Relaxed point defects in TiSi5N8 (P-6)

Each is one defect in a periodic cell, named by the atoms that it adds and removes. Nearby atoms may have rearranged, and its site needn't be the most stable one. Unless it was free, the lattice is the bulk crystal's, which may come from another functional.

N in place of one Ti atom (N73Si45Ti8, charge -2, atomic moments summing to 0.7 μB), loosely relaxed in r2SCAN:
126
Lattice="0 0 8.7163 13.3422 0 0 6.6711 11.5546 0" pbc="T T T"
N 11.132 1.471 1.194
N 2.292 1.28 1.376
N 6.394 1.371 1.446
Si 9.393 1.599 1.408
Si 3.348 2.605 1.441
N 8.972 4.825 1.446
N 13.193 5.275 1.447
Si 7.257 7.317 1.448
N 6.43 8.808 1.433
N 11.29 9.09 1.443
Si 9.512 9.246 1.395
Si 16.585 10.205 1.434
Si 13.746 11.321 1.447
N 15.461 11.545 1.439
Si 13.972 3.709 1.46
N 2.338 4.006 1.49
N 4.71 5.353 1.451
Si 16.328 5.583 1.455
Si 10.008 6.234 1.451
N 8.956 7.582 1.467
N 15.553 8.789 1.455
N 6.684 11.483 1.625
Ti 1.683 0.29 2.821
Ti 12.272 1.252 2.868
Si 5.993 2.241 2.898
N 9.002 2.422 2.875
N 4.308 2.568 2.894
N 13.457 2.842 2.888
N 6.692 3.821 2.901
Si 8.408 4.051 2.894
Si 5.655 5.209 2.904
Si 12.712 6.088 2.902
N 10.975 6.189 2.901
N 15.859 6.417 2.911
N 6.803 6.485 2.904
N 13.344 7.712 2.904
Si 15.072 7.97 2.905
Si 12.246 9.075 2.893
Ti 6.135 9.966 2.892
N 9.049 10.008 2.898
N 17.514 10.279 2.899
N 13.239 10.512 2.9
N 8.774 0.002 4.354
N 13.304 0.049 4.352
N 2.419 1.167 4.353
N 6.393 1.374 4.354
N 11.101 1.512 4.353
Si 9.42 1.6 4.354
Si 3.354 2.575 4.353
Si 13.917 3.658 4.353
N 2.291 3.949 4.353
N 8.98 4.808 4.354
N 4.694 5.312 4.353
N 13.191 5.259 4.353
Si 16.302 5.542 4.353
Si 10.018 6.215 4.354
Si 7.268 7.31 4.353
N 8.972 7.579 4.354
N 6.496 8.818 4.352
N 15.558 8.8 4.353
N 11.305 9.087 4.354
Si 9.555 9.216 4.354
Si 16.567 10.233 4.353
Si 13.739 11.324 4.354
Ti 12.271 1.252 5.838
Si 5.993 2.241 5.81
N 9.002 2.422 5.832
N 4.307 2.567 5.813
N 13.457 2.842 5.818
N 6.692 3.821 5.808
Si 8.408 4.051 5.814
Si 5.655 5.209 5.804
Si 12.712 6.088 5.805
N 10.975 6.189 5.807
N 15.859 6.417 5.796
N 6.803 6.485 5.802
N 13.344 7.712 5.804
Si 15.072 7.97 5.802
Si 12.246 9.075 5.814
Ti 6.136 9.966 5.813
N 9.049 10.008 5.81
N 17.514 10.28 5.807
N 13.239 10.512 5.808
Ti 1.683 0.29 5.885
N 6.684 11.483 7.081
Si 13.972 3.71 7.247
N 2.339 4.006 7.217
N 8.956 7.582 7.241
N 2.292 1.279 7.33
N 6.394 1.371 7.261
Si 9.393 1.599 7.299
Si 3.348 2.604 7.266
N 8.972 4.825 7.261
N 13.193 5.275 7.26
N 4.71 5.352 7.256
Si 16.328 5.583 7.251
Si 10.008 6.234 7.257
Si 7.257 7.317 7.258
N 6.43 8.807 7.272
N 15.553 8.789 7.252
N 11.29 9.09 7.264
Si 9.512 9.246 7.313
Si 16.585 10.205 7.272
Si 13.746 11.321 7.261
N 15.461 11.545 7.269
N 11.133 1.471 7.513
Ti 0.854 1.013 8.712
N 11.738 1.286 8.711
Si 5.995 2.25 8.712
N 8.9 2.439 8.712
N 4.311 2.592 8.712
N 13.667 2.904 8.711
N 6.668 3.841 8.713
Si 8.375 4.08 8.712
Si 5.646 5.228 8.712
Si 12.708 6.097 8.712
N 10.97 6.201 8.712
N 15.868 6.42 8.712
N 6.81 6.486 8.711
N 13.348 7.718 8.712
Si 15.075 7.971 8.711
Si 12.244 9.078 8.712
Ti 6.193 10.036 8.71
N 8.922 9.987 8.712
N 17.53 10.179 8.711
N 13.247 10.509 8.712

N in place of one Ti atom (N73Si45Ti8, charge -4, atomic moments summing to 0.8 μB), loosely relaxed in r2SCAN:
126
Lattice="0 0 8.7163 13.3422 0 0 6.6711 11.5546 0" pbc="T T T"
Si 5.966 2.246 0.001
N 8.881 2.411 0.041
N 13.638 2.984 0.02
N 6.657 3.829 0.006
Si 8.373 4.049 0.026
Si 5.653 5.228 0.002
Si 12.714 6.112 0.012
N 10.972 6.179 0.014
N 15.876 6.438 0.002
N 6.835 6.461 0.005
N 13.357 7.728 0.009
Si 15.08 7.985 0.008
Si 12.252 9.075 0.004
N 13.23 10.515 0.005
N 2.239 1.308 1.346
N 6.355 1.366 1.449
Si 3.315 2.602 1.434
Si 7.26 7.324 1.449
N 6.441 8.802 1.431
Si 9.528 9.229 1.396
Si 16.586 10.249 1.446
N 8.77 0.003 1.459
Si 9.417 1.617 1.508
Si 13.968 3.738 1.487
N 2.343 4.03 1.493
N 8.967 4.799 1.48
N 13.211 5.317 1.463
N 4.71 5.373 1.451
Si 16.33 5.596 1.461
Si 10.004 6.206 1.47
N 8.967 7.563 1.474
N 15.559 8.808 1.459
N 11.307 9.07 1.452
Si 13.743 11.333 1.454
N 11.057 1.628 1.551
N 6.671 11.459 1.58
Ti 1.645 0.291 2.778
Ti 12.202 1.33 2.826
Si 5.974 2.243 2.903
N 4.288 2.573 2.884
N 13.475 2.902 2.906
N 6.652 3.832 2.911
Si 8.37 4.037 2.933
Si 5.646 5.225 2.905
Si 12.719 6.107 2.915
N 10.98 6.174 2.918
N 15.87 6.435 2.917
N 6.825 6.463 2.898
N 13.359 7.726 2.906
Si 15.083 7.988 2.908
Si 12.262 9.078 2.895
Ti 6.137 9.988 2.894
N 9.075 10.002 2.888
N 17.505 10.266 2.912
N 13.237 10.52 2.908
N 8.854 2.402 2.962
N 2.412 1.154 4.319
Si 3.331 2.562 4.344
N 6.471 8.762 4.32
N 11.325 9.058 4.347
Si 9.577 9.198 4.335
N 8.775 0.011 4.379
N 6.349 1.364 4.36
N 11.126 1.532 4.406
Si 9.457 1.616 4.393
Si 13.923 3.691 4.355
N 2.304 3.967 4.361
N 8.969 4.799 4.384
N 4.695 5.339 4.36
N 13.214 5.303 4.364
Si 16.306 5.553 4.361
Si 10.017 6.196 4.37
Si 7.277 7.293 4.35
N 8.983 7.563 4.351
N 15.55 8.811 4.36
Si 16.569 10.246 4.365
Si 13.745 11.337 4.36
N 6.694 11.483 4.385
Ti 1.701 0.202 5.842
Si 5.965 2.237 5.812
N 4.284 2.568 5.811
N 13.459 2.928 5.821
N 6.668 3.816 5.818
Si 8.388 4.033 5.839
Si 5.655 5.214 5.807
Si 12.719 6.103 5.816
N 10.98 6.169 5.823
N 15.868 6.431 5.805
N 6.833 6.454 5.803
N 13.354 7.722 5.808
Si 15.077 7.981 5.807
Si 12.253 9.072 5.813
Ti 6.115 9.9 5.797
N 9.143 9.964 5.804
N 17.492 10.241 5.821
N 13.227 10.517 5.81
Ti 12.421 1.246 5.855
N 8.936 2.405 5.867
N 6.803 11.275 7.026
N 11.059 1.507 7.244
N 2.339 4.027 7.231
N 8.966 7.554 7.245
N 2.225 1.303 7.285
N 6.362 1.363 7.266
Si 9.343 1.59 7.332
Si 3.309 2.595 7.258
Si 13.966 3.742 7.262
N 8.969 4.8 7.288
N 13.21 5.319 7.273
N 4.714 5.367 7.262
Si 16.333 5.594 7.261
Si 10.008 6.205 7.274
Si 7.26 7.303 7.264
N 6.403 8.748 7.279
N 15.544 8.794 7.264
N 11.315 9.055 7.268
Si 9.541 9.212 7.311
Si 16.576 10.212 7.28
Si 13.726 11.32 7.267
N 15.433 11.534 7.283
N 12.158 1.3 7.868
Ti 0.749 1.044 8.637
N 4.285 2.59 8.702
N 8.989 9.959 8.705
Ti 6.187 10.064 8.703
N 17.518 10.228 8.714

N in place of one Si atom (N73Si44Ti9, charge +1), loosely relaxed in r2SCAN:
126
Lattice="0 0 8.7163 13.3422 0 0 6.6711 11.5546 0" pbc="T T T"
N 4.312 2.635 0.008
N 15.843 6.408 0.037
N 13.345 7.705 0.005
Si 15.077 7.975 0.02
N 17.523 10.326 0.004
N 8.761 0.021 1.439
N 6.385 1.414 1.418
Si 9.351 1.641 1.445
N 11.064 1.586 1.437
N 8.963 4.845 1.445
Si 10.011 6.242 1.441
Si 7.185 7.224 1.448
N 8.888 7.563 1.405
N 6.39 8.736 1.414
N 11.257 9.069 1.446
Si 9.503 9.197 1.438
Si 13.719 11.34 1.433
N 6.656 11.522 1.446
N 2.474 1.172 1.451
Si 3.379 2.631 1.463
Si 13.927 3.646 1.455
N 15.624 3.957 1.465
N 13.159 5.221 1.45
N 4.654 5.402 1.514
Si 16.298 5.554 1.482
N 15.575 8.798 1.474
Si 16.551 10.252 1.458
N 6.676 3.837 2.829
Ti 1.645 0.308 2.904
Ti 12.228 1.259 2.898
Si 6.001 2.252 2.888
N 8.907 2.438 2.905
N 4.322 2.613 2.908
N 13.502 2.763 2.907
Si 8.386 4.075 2.895
Si 5.616 5.198 2.895
Si 12.708 6.076 2.901
N 10.966 6.221 2.891
N 6.798 6.45 2.915
N 13.346 7.707 2.906
Si 15.081 7.965 2.927
Si 12.242 9.07 2.893
Ti 6.117 9.933 2.874
N 8.975 10.003 2.894
N 17.529 10.317 2.906
N 13.216 10.521 2.885
N 15.83 6.386 2.95
N 8.771 0.001 4.349
N 6.382 1.372 4.338
Si 9.378 1.616 4.348
N 8.976 4.834 4.341
Si 10.018 6.232 4.346
Si 7.259 7.3 4.332
N 8.955 7.592 4.348
N 6.435 8.798 4.343
Si 13.728 11.321 4.345
N 2.487 1.161 4.356
N 11.088 1.559 4.357
Si 3.391 2.616 4.362
Si 13.934 3.644 4.357
N 2.294 3.947 4.373
N 13.168 5.222 4.355
N 4.696 5.298 4.397
Si 16.315 5.537 4.398
N 15.59 8.781 4.38
N 11.29 9.09 4.354
Si 9.542 9.218 4.351
Si 16.56 10.238 4.362
N 6.665 11.541 4.354
Ti 1.646 0.312 5.806
Ti 12.238 1.277 5.821
Si 6.014 2.243 5.788
N 8.924 2.429 5.798
N 4.337 2.625 5.812
N 13.525 2.774 5.819
N 6.715 3.817 5.791
Si 8.419 4.063 5.786
Si 5.693 5.177 5.804
Si 12.715 6.069 5.81
N 10.974 6.219 5.802
N 6.801 6.472 5.774
N 13.373 7.692 5.814
Si 15.114 7.951 5.841
Si 12.261 9.06 5.806
Ti 6.113 9.957 5.795
N 8.985 10.013 5.804
N 17.525 10.318 5.817
N 13.225 10.517 5.808
N 15.948 6.396 5.881
N 8.973 4.849 7.24
Si 7.217 7.285 7.208
N 8.762 0.019 7.269
N 2.481 1.174 7.261
N 6.381 1.404 7.262
Si 9.355 1.636 7.26
N 11.066 1.589 7.275
Si 3.398 2.615 7.262
Si 13.964 3.66 7.266
N 2.341 3.974 7.278
N 13.177 5.223 7.263
Si 10.019 6.248 7.251
N 8.913 7.582 7.273
N 6.406 8.775 7.255
N 15.583 8.799 7.286
N 11.274 9.071 7.253
Si 9.524 9.214 7.257
Si 16.554 10.254 7.27
Si 13.72 11.333 7.262
N 19.998 11.544 7.253
N 4.874 5.29 7.404
Si 16.372 5.56 7.361
N 5.841 5.196 8.504
N 6.605 4.032 8.6
N 6.691 6.328 8.644
Ti 1.642 0.318 8.714
Ti 12.232 1.275 8.713
Si 5.966 2.285 8.693
N 8.813 2.468 8.708
N 13.525 2.769 8.711
Si 8.417 4.137 8.7
Si 12.709 6.073 8.714
N 10.967 6.219 8.705
Si 12.237 9.062 8.712
Ti 6.107 9.946 8.703
N 8.974 10.015 8.706
N 13.209 10.515 8.708

N in place of one Si atom (N73Si44Ti9, charge -1), loosely relaxed in r2SCAN:
126
Lattice="0 0 8.7163 13.3422 0 0 6.6711 11.5546 0" pbc="T T T"
Si 5.965 2.258 0.016
N 4.279 2.658 0.028
N 6.652 3.841 0.015
Si 8.367 4.063 0.001
Si 5.603 5.21 0.017
N 11.009 6.146 0.041
N 15.825 6.401 0.017
N 6.776 6.476 0.02
N 13.336 7.653 0.033
Si 15.062 7.964 0.019
Si 12.249 9.04 0.015
N 8.922 10.036 0.005
N 17.548 10.325 0.001
N 13.234 10.486 0.01
Si 12.766 5.981 0.052
N 8.777 0.014 1.444
N 2.445 1.201 1.442
Si 9.384 1.635 1.429
N 11.086 1.643 1.415
Si 9.519 9.224 1.434
Si 16.563 10.242 1.449
N 6.349 1.364 1.455
Si 3.293 2.671 1.471
N 8.955 4.826 1.455
N 4.635 5.324 1.47
Si 16.254 5.601 1.497
Si 10.023 6.206 1.474
Si 7.255 7.297 1.465
N 8.964 7.576 1.461
N 6.462 8.811 1.469
N 15.557 8.802 1.459
N 11.278 9.092 1.457
Si 13.734 11.329 1.454
N 19.988 11.547 1.474
N 14.026 3.901 1.622
N 15.516 4.036 1.584
N 13.371 5.235 1.562
Ti 12.337 1.502 2.74
N 13.566 3.082 2.745
Ti 1.66 0.274 2.887
Si 5.977 2.257 2.903
N 8.884 2.427 2.881
N 4.296 2.654 2.893
N 6.656 3.845 2.914
Si 8.369 4.065 2.905
Si 5.615 5.217 2.918
N 11 6.174 2.922
N 6.78 6.486 2.911
N 15.848 6.455 2.948
N 13.338 7.734 2.926
Si 15.065 8.001 2.929
Si 12.241 9.09 2.913
Ti 6.086 10.014 2.91
N 9.033 10.007 2.912
N 17.489 10.247 2.914
N 13.237 10.518 2.912
Si 12.748 6.097 2.968
N 0.033 0.014 4.302
N 2.485 1.174 4.329
Si 9.42 1.64 4.322
N 11.134 1.63 4.252
Si 13.983 3.748 4.316
N 6.469 8.826 4.338
N 8.785 0.024 4.356
N 6.348 1.372 4.359
Si 3.385 2.627 4.361
N 2.333 3.995 4.382
N 8.968 4.822 4.356
N 13.213 5.295 4.418
N 4.689 5.37 4.377
Si 16.312 5.591 4.386
Si 10.024 6.204 4.376
Si 7.248 7.308 4.362
N 8.962 7.569 4.364
N 15.534 8.808 4.392
N 11.294 9.081 4.372
Si 9.549 9.194 4.364
Si 16.544 10.235 4.368
Si 13.739 11.341 4.365
Ti 12.265 1.298 5.715
N 13.526 2.794 5.679
Ti 1.647 0.274 5.779
Si 6.001 2.258 5.816
N 8.891 2.426 5.775
N 4.325 2.641 5.812
N 6.671 3.846 5.826
Si 8.38 4.068 5.808
Si 5.627 5.218 5.827
N 10.977 6.179 5.84
N 15.83 6.406 5.843
N 6.799 6.481 5.816
Si 15.064 7.97 5.844
Si 12.244 9.068 5.833
Ti 6.102 9.937 5.83
N 9.014 9.995 5.81
N 17.506 10.273 5.812
N 13.227 10.509 5.814
Si 12.715 6.055 5.885
N 13.335 7.695 5.876
N 11.045 1.522 7.133
N 6.672 11.437 7.142
N 2.515 1.151 7.212
Si 9.357 1.613 7.225
Si 13.936 3.519 7.241
N 6.338 1.367 7.278
Si 3.387 2.618 7.263
N 2.278 3.935 7.292
N 8.958 4.827 7.269
N 13.172 5.129 7.311
N 4.666 5.341 7.275
Si 16.273 5.538 7.288
Si 10.028 6.203 7.298
Si 7.263 7.271 7.278
N 8.967 7.572 7.295
N 6.431 8.76 7.263
N 15.564 8.795 7.293
N 11.276 9.088 7.286
Si 9.515 9.224 7.294
Si 16.557 10.246 7.275
Si 13.712 11.321 7.275
N 15.42 11.553 7.262
N 13.558 2.296 8.371
Ti 12.184 1.145 8.593
Ti 1.546 0.483 8.676
N 8.895 2.425 8.685
Ti 6.193 9.932 8.715

Ti in place of one N atom (N71Si45Ti10, charge +1), loosely relaxed in r2SCAN:
126
Lattice="0 0 8.7163 13.3422 0 0 6.6711 11.5546 0" pbc="T T T"
N 8.927 2.439 0.003
N 4.341 2.675 0.005
N 6.7 6.528 0.033
N 13.336 7.709 0.004
N 8.985 10.019 0.002
N 8.773 0.011 1.453
N 2.513 1.157 1.452
N 6.364 1.354 1.452
N 11.091 1.55 1.452
Si 9.384 1.626 1.452
Si 3.397 2.613 1.452
Si 13.909 3.64 1.452
N 2.275 3.92 1.452
N 8.941 4.861 1.453
N 13.171 5.229 1.452
Si 16.245 5.508 1.453
Si 10.035 6.218 1.453
Ti 4.871 6.87 1.452
Si 7.346 7.324 1.453
N 9.002 7.608 1.452
N 6.368 8.755 1.453
N 15.618 8.776 1.453
N 11.296 9.12 1.452
Si 9.564 9.248 1.453
Si 16.561 10.261 1.453
Si 13.734 11.318 1.453
N 6.681 11.531 1.452
Ti 1.658 0.32 2.907
Ti 12.241 1.27 2.911
Si 6.017 2.234 2.907
N 8.927 2.439 2.902
N 4.341 2.675 2.9
N 13.503 2.775 2.909
N 6.693 3.817 2.915
Si 8.394 4.07 2.906
Si 5.577 5.112 2.936
Si 12.705 6.075 2.908
N 10.97 6.203 2.909
N 15.822 6.422 2.92
N 6.701 6.528 2.873
N 13.336 7.709 2.901
Si 15.057 7.986 2.919
Si 12.249 9.079 2.909
Ti 6.119 9.975 2.908
N 8.985 10.019 2.904
N 17.531 10.317 2.907
N 13.253 10.498 2.908
N 8.931 7.589 4.345
N 0.011 0.006 4.356
N 8.778 0.017 4.359
N 2.504 1.179 4.351
N 6.369 1.361 4.359
Si 9.38 1.633 4.36
N 11.09 1.569 4.359
Si 3.397 2.641 4.36
Si 13.931 3.654 4.358
N 2.288 3.962 4.354
N 8.948 4.846 4.354
N 13.166 5.229 4.359
N 4.668 5.32 4.4
Si 16.29 5.559 4.37
Si 10.002 6.23 4.359
Si 7.224 7.313 4.359
N 6.434 8.822 4.363
N 15.574 8.807 4.362
N 11.276 9.097 4.357
Si 9.529 9.216 4.357
Si 16.56 10.253 4.364
Si 13.739 11.322 4.361
Ti 1.671 0.329 5.81
Ti 12.248 1.279 5.81
Si 6.01 2.251 5.811
N 8.92 2.444 5.811
N 4.329 2.628 5.811
N 13.513 2.779 5.81
N 6.677 3.842 5.811
Si 8.38 4.078 5.811
Si 5.632 5.206 5.811
Si 12.699 6.077 5.811
N 10.959 6.215 5.811
N 15.822 6.405 5.811
N 6.776 6.494 5.811
N 13.338 7.707 5.811
Si 15.068 7.974 5.811
Si 12.244 9.073 5.811
Ti 6.129 9.982 5.811
N 8.986 10.021 5.811
N 17.533 10.322 5.811
N 13.244 10.5 5.811
N 4.668 5.319 7.221
N 0.012 0.006 7.266
N 8.778 0.017 7.263
N 2.503 1.179 7.271
N 6.369 1.361 7.262
Si 9.381 1.633 7.261
N 11.091 1.568 7.262
Si 3.397 2.642 7.261
Si 13.931 3.654 7.262
N 2.288 3.962 7.267
N 8.948 4.846 7.267
N 13.166 5.229 7.262
Si 16.29 5.56 7.251
Si 10.002 6.23 7.263
Si 7.224 7.313 7.263
N 8.931 7.589 7.277
N 6.434 8.823 7.259
N 15.574 8.807 7.259
N 11.277 9.097 7.264
Si 9.529 9.215 7.264
Si 16.56 10.253 7.258
Si 13.739 11.322 7.26
Ti 1.658 0.319 8.713
Ti 12.241 1.271 8.71
Si 6.018 2.234 8.715
N 13.502 2.775 8.712
N 6.693 3.816 8.706
Si 8.395 4.071 8.715
Si 5.576 5.111 8.685
Si 12.705 6.075 8.713
N 10.97 6.203 8.712
N 15.823 6.423 8.702
Si 15.058 7.986 8.703
Si 12.249 9.079 8.712
Ti 6.119 9.975 8.715
N 17.531 10.317 8.715
N 13.253 10.498 8.714

Ti in place of one N atom (N71Si45Ti10, charge +3, atomic moments summing to 1.7 μB), loosely relaxed in r2SCAN:
126
Lattice="0 0 8.7163 13.3422 0 0 6.6711 11.5546 0" pbc="T T T"
Si 6.017 2.243 0
N 8.93 2.437 0.001
N 4.339 2.704 0.009
N 6.7 3.827 0.005
Si 8.408 4.067 0.001
Si 5.618 5.137 0.026
N 11.009 6.18 0.016
N 6.686 6.516 0.025
N 13.38 7.739 0.007
N 8.988 10.004 0.002
N 13.266 10.5 0
N 15.857 6.427 0.053
Ti 4.539 7.185 1.444
N 8.766 0.017 1.453
N 2.498 1.172 1.452
N 6.356 1.362 1.452
N 11.078 1.507 1.453
Si 9.373 1.632 1.453
Si 3.407 2.617 1.453
Si 13.882 3.47 1.452
N 15.563 3.876 1.452
N 8.957 4.855 1.452
N 13.464 5.326 1.452
Si 15.351 5.528 1.452
Si 10.031 6.221 1.453
Si 7.298 7.286 1.454
N 8.969 7.593 1.452
N 6.262 8.692 1.453
N 15.756 8.768 1.452
N 11.298 9.098 1.453
Si 9.558 9.227 1.453
Si 16.607 10.334 1.453
Si 13.728 11.332 1.453
N 6.69 11.486 1.453
Ti 1.671 0.304 2.908
Ti 12.201 1.208 2.924
Si 6.016 2.244 2.906
N 8.93 2.437 2.904
N 4.338 2.701 2.896
N 13.438 2.755 2.928
N 6.698 3.827 2.899
Si 8.407 4.067 2.904
Si 5.62 5.14 2.878
Si 12.733 6.125 2.947
N 11.009 6.18 2.889
N 15.856 6.427 2.852
N 6.693 6.514 2.882
N 13.381 7.739 2.898
Si 15.093 8.045 2.93
Si 12.251 9.098 2.909
Ti 6.146 9.964 2.91
N 8.988 10.004 2.904
N 17.569 10.369 2.913
N 13.266 10.5 2.905
N 2.507 1.173 4.348
N 15.617 3.956 4.331
N 4.669 5.326 4.342
N 8.95 7.568 4.338
N 8.778 0.016 4.36
N 6.362 1.367 4.357
N 11.082 1.544 4.37
Si 9.371 1.634 4.365
Si 3.396 2.637 4.357
Si 13.916 3.642 4.363
N 8.958 4.841 4.353
N 13.201 5.247 4.355
Si 16.296 5.537 4.353
Si 10.025 6.21 4.36
Si 7.241 7.29 4.367
N 6.454 8.805 4.351
N 15.641 8.805 4.366
N 11.29 9.083 4.357
Si 9.538 9.2 4.358
Si 16.592 10.286 4.372
Si 13.738 11.33 4.363
N 6.69 11.537 4.352
Ti 1.685 0.317 5.811
Ti 12.249 1.25 5.811
Si 6.004 2.255 5.811
N 8.912 2.445 5.811
N 4.322 2.652 5.811
N 13.495 2.781 5.81
N 6.669 3.847 5.811
Si 8.377 4.079 5.811
Si 5.616 5.201 5.81
Si 12.725 6.089 5.811
N 10.987 6.203 5.811
N 15.848 6.391 5.81
N 6.766 6.484 5.811
N 13.373 7.714 5.811
Si 15.106 7.971 5.81
Si 12.26 9.076 5.811
Ti 6.164 9.957 5.811
N 8.987 10.004 5.811
N 17.572 10.349 5.811
N 13.252 10.501 5.811
Si 16.592 10.286 7.249
N 8.778 0.015 7.261
N 2.508 1.173 7.274
N 6.361 1.367 7.265
N 11.082 1.543 7.251
Si 9.371 1.634 7.257
Si 3.396 2.637 7.265
Si 13.916 3.641 7.258
N 15.616 3.955 7.29
N 8.958 4.841 7.269
N 13.201 5.248 7.266
N 4.669 5.325 7.278
Si 16.296 5.536 7.267
Si 10.025 6.211 7.262
Si 7.239 7.29 7.256
N 8.948 7.567 7.284
N 6.455 8.806 7.271
N 15.641 8.805 7.255
N 11.289 9.083 7.264
Si 9.538 9.2 7.264
Si 13.738 11.33 7.259
N 6.691 11.538 7.269
Ti 1.671 0.304 8.713
Ti 12.2 1.208 8.698
N 13.438 2.755 8.692
Si 12.733 6.125 8.675
Si 15.093 8.045 8.691
Si 12.251 9.098 8.712
Ti 6.146 9.965 8.713
N 17.569 10.369 8.709

Ti in place of one N atom (N71Si45Ti10, charge +5), loosely relaxed in r2SCAN:
126
Lattice="0 0 8.7163 13.3422 0 0 6.6711 11.5546 0" pbc="T T T"
Ti 1.703 0.315 0.004
N 8.941 2.432 0.004
N 4.359 2.762 0.008
N 6.718 3.813 0.01
Si 8.429 4.059 0.002
N 11.009 6.186 0.015
N 13.393 7.739 0.01
N 8.963 9.997 0.005
N 13.273 10.488 0
N 15.915 6.445 0.058
N 6.558 6.526 0.054
N 8.768 0.005 1.452
N 2.544 1.176 1.453
N 6.351 1.349 1.452
N 11.082 1.486 1.453
Si 9.376 1.62 1.452
Si 3.421 2.64 1.452
Si 13.894 3.487 1.452
N 15.576 3.888 1.452
N 8.935 4.877 1.452
N 13.486 5.335 1.452
Si 15.384 5.54 1.453
Si 10.039 6.222 1.452
Si 7.303 7.254 1.453
Ti 4.642 7.357 1.461
N 8.95 7.588 1.453
N 6.152 8.625 1.454
N 15.845 8.729 1.453
N 11.291 9.089 1.452
Si 9.554 9.23 1.453
Si 16.627 10.348 1.452
Si 13.727 11.316 1.452
N 6.713 11.46 1.452
N 15.914 6.446 2.848
Ti 1.704 0.315 2.901
Ti 12.205 1.237 2.927
Si 6.026 2.224 2.906
N 8.941 2.432 2.901
N 4.36 2.763 2.896
N 13.451 2.759 2.924
N 6.719 3.813 2.895
Si 8.43 4.059 2.903
Si 5.595 5.059 2.928
Si 12.737 6.126 2.946
N 11.009 6.185 2.89
N 6.556 6.527 2.85
N 13.393 7.739 2.894
Si 15.102 8.046 2.938
Si 12.247 9.092 2.911
Ti 6.165 10.027 2.939
N 8.963 9.997 2.901
N 17.582 10.351 2.915
N 13.273 10.488 2.905
N 2.53 1.174 4.349
N 15.612 3.961 4.33
N 8.943 4.846 4.35
N 8.915 7.556 4.322
N 6.429 8.804 4.332
N 6.687 11.522 4.338
N 8.785 0.012 4.359
N 6.361 1.357 4.356
N 11.087 1.548 4.371
Si 9.373 1.63 4.366
Si 3.4 2.654 4.36
Si 13.912 3.646 4.365
N 13.198 5.249 4.356
N 4.654 5.313 4.355
Si 16.283 5.539 4.364
Si 10.017 6.211 4.358
Si 7.206 7.293 4.372
N 15.645 8.807 4.369
N 11.272 9.075 4.355
Si 9.521 9.192 4.355
Si 16.595 10.283 4.377
Si 13.741 11.318 4.363
Ti 1.702 0.323 5.811
Ti 12.248 1.255 5.811
Si 6.006 2.243 5.81
N 8.918 2.444 5.811
N 4.327 2.666 5.81
N 13.502 2.772 5.81
N 6.671 3.838 5.811
Si 8.379 4.074 5.811
Si 5.611 5.179 5.811
Si 12.715 6.093 5.81
N 10.974 6.21 5.811
N 15.84 6.399 5.81
N 6.736 6.482 5.811
N 13.362 7.716 5.81
Si 15.092 7.98 5.811
Si 12.246 9.075 5.81
Ti 6.168 9.953 5.812
N 8.957 9.991 5.811
N 17.585 10.35 5.811
N 13.252 10.494 5.81
Si 7.206 7.292 7.249
Si 16.595 10.283 7.244
N 8.784 0.012 7.263
N 2.53 1.174 7.273
N 6.361 1.357 7.264
N 11.087 1.548 7.251
Si 9.373 1.63 7.255
Si 3.4 2.653 7.261
Si 13.913 3.646 7.255
N 15.612 3.961 7.291
N 8.943 4.846 7.271
N 13.199 5.249 7.265
N 4.654 5.314 7.266
Si 16.284 5.54 7.257
Si 10.017 6.211 7.263
N 8.915 7.556 7.299
N 6.428 8.804 7.29
N 15.645 8.807 7.252
N 11.273 9.076 7.266
Si 9.521 9.192 7.267
Si 13.741 11.318 7.257
N 6.687 11.523 7.284
Ti 12.205 1.237 8.695
Si 6.026 2.224 8.714
N 13.451 2.758 8.696
Si 5.596 5.061 8.693
Si 12.737 6.126 8.675
Si 15.103 8.046 8.683
Si 12.247 9.092 8.71
Ti 6.163 10.026 8.684
N 17.582 10.352 8.706
